Relaxed crystal structures

Ta6FeIr (Pm-3), relaxed in r2SCAN:
{"group": "Pm-3", "cell": {"a": 5.116}, "sites": [["Ir", "1a", 0, 0, 0], ["Fe", "1b", 0.5, 0.5, 0.5], ["Ta", "6f", 0.2508, 0, 0.5]]}

Ta13Fe2 (Pnnm), relaxed in r2SCAN:
{"group": "Pnnm", "cell": {"a": 9.961, "b": 10.01, "c": 5.235}, "sites": [["Ta", "2a", 0, 0, 0], ["Ta", "4g", 0.3973, 0.3941, 0], ["Ta", "4g", 0.4673, 0.1245, 0], ["Ta", "4g", 0.1317, 0.464, 0], ["Fe", "4g", 0.7422, 0.0657, 0], ["Ta", "4g", 0.0687, 0.7424, 0], ["Ta", "8h", 0.1823, 0.1834, 0.2506]]}

Ta6WFe6 (R-3m), relaxed in r2SCAN:
{"group": "R-3m", "cell": {"a": 4.909, "c": 27.439}, "sites": [["W", "3a", 0, 0, 0], ["Fe", "18h", 0.8352, 0.1648, 0.2564], ["Ta", "6c", 0, 0, 0.1662], ["Ta", "6c", 0, 0, 0.3484], ["Ta", "6c", 0, 0, 0.4523]]}

TiTa6Fe6 (R-3m), relaxed in r2SCAN:
{"group": "R-3m", "cell": {"a": 4.903, "c": 27.271}, "sites": [["Ti", "3a", 0, 0, 0], ["Fe", "18h", 0.8355, 0.1645, 0.2571], ["Ta", "6c", 0, 0, 0.1666], ["Ta", "6c", 0, 0, 0.3495], ["Ta", "6c", 0, 0, 0.4525]]}

Ta4Fe2Al (P6/mmm), relaxed in r2SCAN:
{"group": "P6/mmm", "cell": {"a": 8.589, "c": 5.107}, "sites": [["Al", "3f", 0.5, 0, 0], ["Fe", "6l", 0.1638, 0.3276, 0], ["Ta", "2e", 0, 0, 0.2524], ["Ta", "4h", "1/3", "2/3", 0.2546], ["Ta", "6k", 0.3298, 0, 0.5]]}

Ta27Fe24Si (R-3m), relaxed in r2SCAN:
{"group": "R-3m", "cell": {"a": 9.82, "c": 27.371}, "sites": [["Si", "3a", 0, 0, 0], ["Ta", "9e", 0.5, 0, 0], ["Fe", "18h", 0.0817, 0.9183, 0.2558], ["Fe", "18h", 0.5826, 0.4174, 0.259], ["Fe", "36i", 0.5825, 0.9181, 0.2558], ["Ta", "6c", 0, 0, 0.1655], ["Ta", "18h", 0.5003, 0.4997, 0.1675], ["Ta", "6c", 0, 0, 0.3488], ["Ta", "18h", 0.503, 0.497, 0.349], ["Ta", "6c", 0, 0, 0.4525], ["Ta", "18h", 0.5005, 0.4995, 0.4523]]}
